Relaxed surfaces of AgHg2InSe4 (Cm)

Miller indices refer to the conventional cell with roughly a = 16.1 Å, b = 4.4 Å, c = 7.6 Å, beta = 117.4°. A slab's termination, or an adsorbate's site, needn't be the most stable one. Unless it was free, the lattice is the bulk crystal's, which may come from another functional.

A (010) slab with Ag2Se2 beyond the crystal's formula (7 Ag, 10 Hg, 5 In and 22 Se atoms), relaxed in r2SCAN+rVV10:
44
Lattice="7.4379 0 0 0.3748 14.1178 0 0 0 27.2689" pbc="T T F"
Se 4.564 1.083 7.288
Ag 6.708 0.997 8.413
Se 4.304 4.168 9.051
Se 3.997 11.38 9.065
Se 1.253 7.742 9.312
In 3.948 13.981 9.265
Se 1.361 1.176 9.663
Ag 3.415 6.464 9.836
Hg 1.866 10.173 9.885
Hg 1.973 3.812 9.964
Hg 5.146 10.509 11.31
Hg 4.889 3.214 11.417
Se 5.015 7.833 11.397
Se 7.614 11.461 11.418
Ag 7.796 14.051 11.428
In 7.476 7.062 11.477
Se 4.828 0.55 11.555
Se 7.502 4.406 11.562
Se 1.077 0.839 13.634
Hg 1.6 3.43 13.634
Se 4.033 4.383 13.634
Ag 3.949 7.059 13.634
Se 1.357 7.817 13.634
Hg 1.194 10.541 13.634
Se 3.863 11.282 13.634
In 3.798 13.901 13.634
Se 4.828 0.55 15.714
Se 7.502 4.406 15.707
In 7.476 7.062 15.792
Ag 7.796 14.051 15.841
Hg 4.889 3.214 15.852
Se 5.015 7.833 15.872
Se 7.614 11.461 15.851
Hg 5.146 10.509 15.959
Hg 1.973 3.812 17.304
Ag 3.415 6.464 17.433
Hg 1.866 10.173 17.384
Se 1.361 1.176 17.606
Se 1.253 7.742 17.957
In 3.948 13.981 18.004
Se 4.304 4.168 18.218
Se 3.997 11.38 18.204
Ag 6.708 0.997 18.856
Se 4.564 1.083 19.981

A (20-1) slab with C added as an adsorbate (4 Ag, 1 C, 8 Hg, 4 In and 16 Se atoms), relaxed in RPBE with the first 23 atoms held:
33
Lattice="8.6131 0 0 -2.2848 8.573 0 0 0 27.951" pbc="T T F"
Hg 0.571 0.153 7.375
Se -0.111 2.529 7.605
Se -1.12 6.326 7.605
Se 4.432 3.474 8.014
Se 3.348 7.781 8.05
In 6.287 1.72 8.946
In 5.165 5.923 8.95
Hg 2.232 2.89 9.522
Hg 1.089 7.177 9.522
Se 2.327 0.62 10.947
Se 1.184 4.907 10.947
Se 6.672 1.778 11.551
Se 5.529 6.065 11.551
Ag 7.437 4.277 12.102
Ag 6.294 8.564 12.102
Hg 4.268 1.137 12.725
Hg 3.126 5.424 12.725
Se 3.677 3.275 14.423
Se 2.535 7.562 14.423
Se 0.657 0.175 14.841
Se -0.486 4.461 14.841
In 1.406 2.67 15.716
In 0.263 6.957 15.716
Hg 6.161 4.611 16.502
Hg 3.792 8.187 16.585
Se 1.55 2.482 18.33
Se 4.632 5.288 18.302
Se 0.501 7.338 18.344
C 6.959 0.261 18.411
Hg -1.964 8.031 18.546
Ag 0.925 4.881 18.59
Ag 4.15 2.675 18.741
Se 6.192 1.314 19.638

A (20-1) slab with C added as an adsorbate (4 Ag, 1 C, 8 Hg, 4 In and 16 Se atoms), relaxed in RPBE with the first 25 atoms held:
33
Lattice="8.6131 0 0 -2.2848 8.573 0 0 0 27.951" pbc="T T F"
Ag 1.451 4.835 6.895
Hg -1.694 6.518 6.886
Se 1.516 2.356 7.133
Se 0.709 7.244 7.053
Ag 3.975 1.87 7.288
Se 6.439 1.711 7.614
Se 4.639 5.834 7.615
Hg 5.86 3.857 9.153
Hg 4.718 8.144 9.153
In 1.406 2.67 9.735
In 0.263 6.957 9.735
Se 0.657 0.175 10.61
Se -0.486 4.461 10.61
Se 3.677 3.275 11.028
Se 2.535 7.562 11.028
Hg 4.268 1.137 12.725
Hg 3.126 5.424 12.725
Ag 7.437 4.277 13.349
Ag 6.294 8.564 13.349
Se 6.672 1.778 13.9
Se 5.529 6.065 13.9
Se 2.327 0.62 14.504
Se 1.184 4.907 14.504
Hg 2.232 2.89 15.929
Hg 1.089 7.177 15.929
In 6.122 1.768 16.507
In 5.175 5.737 16.536
Se 3.491 7.775 17.384
C 7.173 5.262 17.536
Se 4.174 3.339 17.574
Se -0.716 3.538 17.717
Se -0.475 6.655 18.264
Hg 1.906 1.395 21.608

A (20-1) slab with C added as an adsorbate (4 Ag, 1 C, 8 Hg, 4 In and 16 Se atoms), relaxed in RPBE with the first 23 atoms held:
33
Lattice="8.6131 0 0 -2.2848 8.573 0 0 0 27.951" pbc="T T F"
Hg 0.571 0.153 7.375
Se -0.111 2.529 7.605
Se -1.12 6.326 7.605
Se 4.432 3.474 8.014
Se 3.348 7.781 8.05
In 6.287 1.72 8.946
In 5.165 5.923 8.95
Hg 2.232 2.89 9.522
Hg 1.089 7.177 9.522
Se 2.327 0.62 10.947
Se 1.184 4.907 10.947
Se 6.672 1.778 11.551
Se 5.529 6.065 11.551
Ag 7.437 4.277 12.102
Ag 6.294 8.564 12.102
Hg 4.268 1.137 12.725
Hg 3.126 5.424 12.725
Se 3.677 3.275 14.423
Se 2.535 7.562 14.423
Se 0.657 0.175 14.841
Se -0.486 4.461 14.841
In 1.406 2.67 15.716
In 0.263 6.957 15.716
Hg 5.846 3.462 15.958
Se 1.34 2.122 18.314
Se 0.525 6.5 18.402
Se 6.245 2.734 18.497
Hg 5.345 0.374 18.551
Ag 3.715 2.866 18.606
C 2.159 7.104 19.061
Ag 1.414 4.119 19.929
Se 2.876 6.23 20.503
Hg -0.062 3.411 22.455

A (20-1) slab with O added as an adsorbate (4 Ag, 8 Hg, 4 In, 1 O and 16 Se atoms), relaxed in RPBE with the first 25 atoms held:
33
Lattice="8.6131 0 0 -2.2848 8.573 0 0 0 27.951" pbc="T T F"
Ag 1.451 4.835 6.895
Hg -1.694 6.518 6.886
Se 1.516 2.356 7.133
Se 0.709 7.244 7.053
Ag 3.975 1.87 7.288
Se 6.439 1.711 7.614
Se 4.639 5.834 7.615
Hg 5.86 3.857 9.153
Hg 4.718 8.144 9.153
In 1.406 2.67 9.735
In 0.263 6.957 9.735
Se 0.657 0.175 10.61
Se -0.486 4.461 10.61
Se 3.677 3.275 11.028
Se 2.535 7.562 11.028
Hg 4.268 1.137 12.725
Hg 3.126 5.424 12.725
Ag 7.437 4.277 13.349
Ag 6.294 8.564 13.349
Se 6.672 1.778 13.9
Se 5.529 6.065 13.9
Se 2.327 0.62 14.504
Se 1.184 4.907 14.504
Hg 2.232 2.89 15.929
Hg 1.089 7.177 15.929
In 6.437 2.052 16.504
In 5.156 5.824 16.498
Se 4.419 3.453 17.474
O 6.33 0.287 17.717
Se 3.188 7.281 17.689
Se 0.057 2.729 17.852
Se -1.209 6.43 17.856
Hg 0.48 0.265 18.041

A (20-1) slab with O added as an adsorbate (4 Ag, 8 Hg, 4 In, 1 O and 16 Se atoms), relaxed in RPBE with the first 23 atoms held:
33
Lattice="8.6131 0 0 -2.2848 8.573 0 0 0 27.951" pbc="T T F"
Hg 0.571 0.153 7.375
Se -0.111 2.529 7.605
Se -1.12 6.326 7.605
Se 4.432 3.474 8.014
Se 3.348 7.781 8.05
In 6.287 1.72 8.946
In 5.165 5.923 8.95
Hg 2.232 2.89 9.522
Hg 1.089 7.177 9.522
Se 2.327 0.62 10.947
Se 1.184 4.907 10.947
Se 6.672 1.778 11.551
Se 5.529 6.065 11.551
Ag 7.437 4.277 12.102
Ag 6.294 8.564 12.102
Hg 4.268 1.137 12.725
Hg 3.126 5.424 12.725
Se 3.677 3.275 14.423
Se 2.535 7.562 14.423
Se 0.657 0.175 14.841
Se -0.486 4.461 14.841
In 1.406 2.67 15.716
In 0.263 6.957 15.716
Hg 4.579 8.346 16.341
Hg 5.877 3.68 16.368
Se 4.479 5.803 17.526
Se 6.384 1.71 18.064
Ag 3.884 1.834 18.254
Se 1.447 2.464 18.32
Ag 1.923 4.955 18.369
Se 0.817 7.311 18.358
Hg -1.455 6.613 18.989
O 5.193 6.006 19.212

A (20-1) slab with O added as an adsorbate (4 Ag, 8 Hg, 4 In, 1 O and 16 Se atoms), relaxed in RPBE with the first 23 atoms held:
33
Lattice="8.6131 0 0 -2.2848 8.573 0 0 0 27.951" pbc="T T F"
Hg 0.571 0.153 7.375
Se -0.111 2.529 7.605
Se -1.12 6.326 7.605
Se 4.432 3.474 8.014
Se 3.348 7.781 8.05
In 6.287 1.72 8.946
In 5.165 5.923 8.95
Hg 2.232 2.89 9.522
Hg 1.089 7.177 9.522
Se 2.327 0.62 10.947
Se 1.184 4.907 10.947
Se 6.672 1.778 11.551
Se 5.529 6.065 11.551
Ag 7.437 4.277 12.102
Ag 6.294 8.564 12.102
Hg 4.268 1.137 12.725
Hg 3.126 5.424 12.725
Se 3.677 3.275 14.423
Se 2.535 7.562 14.423
Se 0.657 0.175 14.841
Se -0.486 4.461 14.841
In 1.406 2.67 15.716
In 0.263 6.957 15.716
O 5.991 8.03 16.109
Hg 5.727 3.748 16.343
Hg 3.717 8.184 16.895
Se 4.29 5.73 18.007
Se 6.097 1.862 18.197
Se 1.167 2.401 18.323
Hg 6.581 6.632 18.372
Se 0.407 7.3 18.37
Ag 3.637 2.111 18.476
Ag 1.093 4.879 18.567

A (20-1) slab (4 Ag, 8 Hg, 4 In and 16 Se atoms), relaxed in RPBE with the first 25 atoms held:
32
Lattice="8.6131 0 0 -2.2848 8.573 0 0 0 27.951" pbc="T T F"
Ag 1.451 4.835 6.895
Hg -1.694 6.518 6.886
Se 1.516 2.356 7.133
Se 0.709 7.244 7.053
Ag 3.975 1.87 7.288
Se 6.439 1.711 7.614
Se 4.639 5.834 7.615
Hg 5.86 3.857 9.153
Hg 4.718 8.144 9.153
In 1.406 2.67 9.735
In 0.263 6.957 9.735
Se 0.657 0.175 10.61
Se -0.486 4.461 10.61
Se 3.677 3.275 11.028
Se 2.535 7.562 11.028
Hg 4.268 1.137 12.725
Hg 3.126 5.424 12.725
Ag 7.437 4.277 13.349
Ag 6.294 8.564 13.349
Se 6.672 1.778 13.9
Se 5.529 6.065 13.9
Se 2.327 0.62 14.504
Se 1.184 4.907 14.504
Hg 2.232 2.89 15.929
Hg 1.089 7.177 15.929
In 6.294 1.723 16.508
In 5.172 5.923 16.504
Se 4.435 3.476 17.435
Se 3.354 7.783 17.397
Se -0.105 2.53 17.854
Se -1.119 6.329 17.857
Hg 0.558 0.15 18.102

A (20-1) slab with CO added as an adsorbate (4 Ag, 1 C, 8 Hg, 4 In, 1 O and 16 Se atoms), relaxed in RPBE with the first 23 atoms held:
34
Lattice="8.6131 0 0 -2.2848 8.573 0 0 0 27.951" pbc="T T F"
Hg 0.571 0.153 7.375
Se -0.111 2.529 7.605
Se -1.12 6.326 7.605
Se 4.432 3.474 8.014
Se 3.348 7.781 8.05
In 6.287 1.72 8.946
In 5.165 5.923 8.95
Hg 2.232 2.89 9.522
Hg 1.089 7.177 9.522
Se 2.327 0.62 10.947
Se 1.184 4.907 10.947
Se 6.672 1.778 11.551
Se 5.529 6.065 11.551
Ag 7.437 4.277 12.102
Ag 6.294 8.564 12.102
Hg 4.268 1.137 12.725
Hg 3.126 5.424 12.725
Se 3.677 3.275 14.423
Se 2.535 7.562 14.423
Se 0.657 0.175 14.841
Se -0.486 4.461 14.841
In 1.406 2.67 15.716
In 0.263 6.957 15.716
Hg 5.79 3.644 16.29
Hg 4.487 8.267 16.324
Se 4.615 5.807 17.736
Se 6.34 1.682 17.998
Ag 3.838 1.769 18.246
Se 1.44 2.533 18.319
Se 0.701 7.117 18.364
Hg -1.705 6.42 18.481
Ag 2.102 4.896 19.177
C 2.929 5.111 21.143
O 3.616 5.009 22.054

A (20-1) slab with CO added as an adsorbate (4 Ag, 1 C, 8 Hg, 4 In, 1 O and 16 Se atoms), relaxed in RPBE with the first 25 atoms held:
34
Lattice="8.6131 0 0 -2.2848 8.573 0 0 0 27.951" pbc="T T F"
Ag 1.451 4.835 6.895
Hg -1.694 6.518 6.886
Se 1.516 2.356 7.133
Se 0.709 7.244 7.053
Ag 3.975 1.87 7.288
Se 6.439 1.711 7.614
Se 4.639 5.834 7.615
Hg 5.86 3.857 9.153
Hg 4.718 8.144 9.153
In 1.406 2.67 9.735
In 0.263 6.957 9.735
Se 0.657 0.175 10.61
Se -0.486 4.461 10.61
Se 3.677 3.275 11.028
Se 2.535 7.562 11.028
Hg 4.268 1.137 12.725
Hg 3.126 5.424 12.725
Ag 7.437 4.277 13.349
Ag 6.294 8.564 13.349
Se 6.672 1.778 13.9
Se 5.529 6.065 13.9
Se 2.327 0.62 14.504
Se 1.184 4.907 14.504
Hg 2.232 2.89 15.929
Hg 1.089 7.177 15.929
In 6.293 1.72 16.507
In 5.172 5.925 16.504
Se 4.435 3.475 17.434
Se 3.351 7.781 17.4
Se -1.117 6.327 17.85
Se -0.11 2.529 17.851
Hg 0.577 0.154 18.084
C 3.267 0.99 21.057
O 4.016 1.271 21.868

A (20-1) slab with H added as an adsorbate (4 Ag, 1 H, 8 Hg, 4 In and 16 Se atoms), relaxed in RPBE with the first 23 atoms held:
33
Lattice="8.6131 0 0 -2.2848 8.573 0 0 0 27.951" pbc="T T F"
Hg 0.571 0.153 7.375
Se -0.111 2.529 7.605
Se -1.12 6.326 7.605
Se 4.432 3.474 8.014
Se 3.348 7.781 8.05
In 6.287 1.72 8.946
In 5.165 5.923 8.95
Hg 2.232 2.89 9.522
Hg 1.089 7.177 9.522
Se 2.327 0.62 10.947
Se 1.184 4.907 10.947
Se 6.672 1.778 11.551
Se 5.529 6.065 11.551
Ag 7.437 4.277 12.102
Ag 6.294 8.564 12.102
Hg 4.268 1.137 12.725
Hg 3.126 5.424 12.725
Se 3.677 3.275 14.423
Se 2.535 7.562 14.423
Se 0.657 0.175 14.841
Se -0.486 4.461 14.841
In 1.406 2.67 15.716
In 0.263 6.957 15.716
Hg 4.777 7.646 15.987
Hg 5.788 3.828 16.172
Se 6.113 1.581 17.805
Se 4.652 5.76 17.987
Se 1.289 2.419 18.371
Se 0.694 7.313 18.449
Ag 3.744 2.008 18.506
Ag 1.348 4.891 18.643
Hg -1.687 6.539 18.627
H 6.918 2.239 18.862

A (20-1) slab with H added as an adsorbate (4 Ag, 1 H, 8 Hg, 4 In and 16 Se atoms), relaxed in RPBE with the first 25 atoms held:
33
Lattice="8.6131 0 0 -2.2848 8.573 0 0 0 27.951" pbc="T T F"
Ag 1.451 4.835 6.895
Hg -1.694 6.518 6.886
Se 1.516 2.356 7.133
Se 0.709 7.244 7.053
Ag 3.975 1.87 7.288
Se 6.439 1.711 7.614
Se 4.639 5.834 7.615
Hg 5.86 3.857 9.153
Hg 4.718 8.144 9.153
In 1.406 2.67 9.735
In 0.263 6.957 9.735
Se 0.657 0.175 10.61
Se -0.486 4.461 10.61
Se 3.677 3.275 11.028
Se 2.535 7.562 11.028
Hg 4.268 1.137 12.725
Hg 3.126 5.424 12.725
Ag 7.437 4.277 13.349
Ag 6.294 8.564 13.349
Se 6.672 1.778 13.9
Se 5.529 6.065 13.9
Se 2.327 0.62 14.504
Se 1.184 4.907 14.504
Hg 2.232 2.89 15.929
Hg 1.089 7.177 15.929
In 6.459 2.01 16.496
In 5.491 5.746 16.499
Se 3.599 7.841 17.117
Se 4.482 3.482 17.513
Se 0.032 2.59 17.987
Se -0.9 6.383 17.98
Hg 0.709 0.202 18.133
H 3.368 7.794 18.586
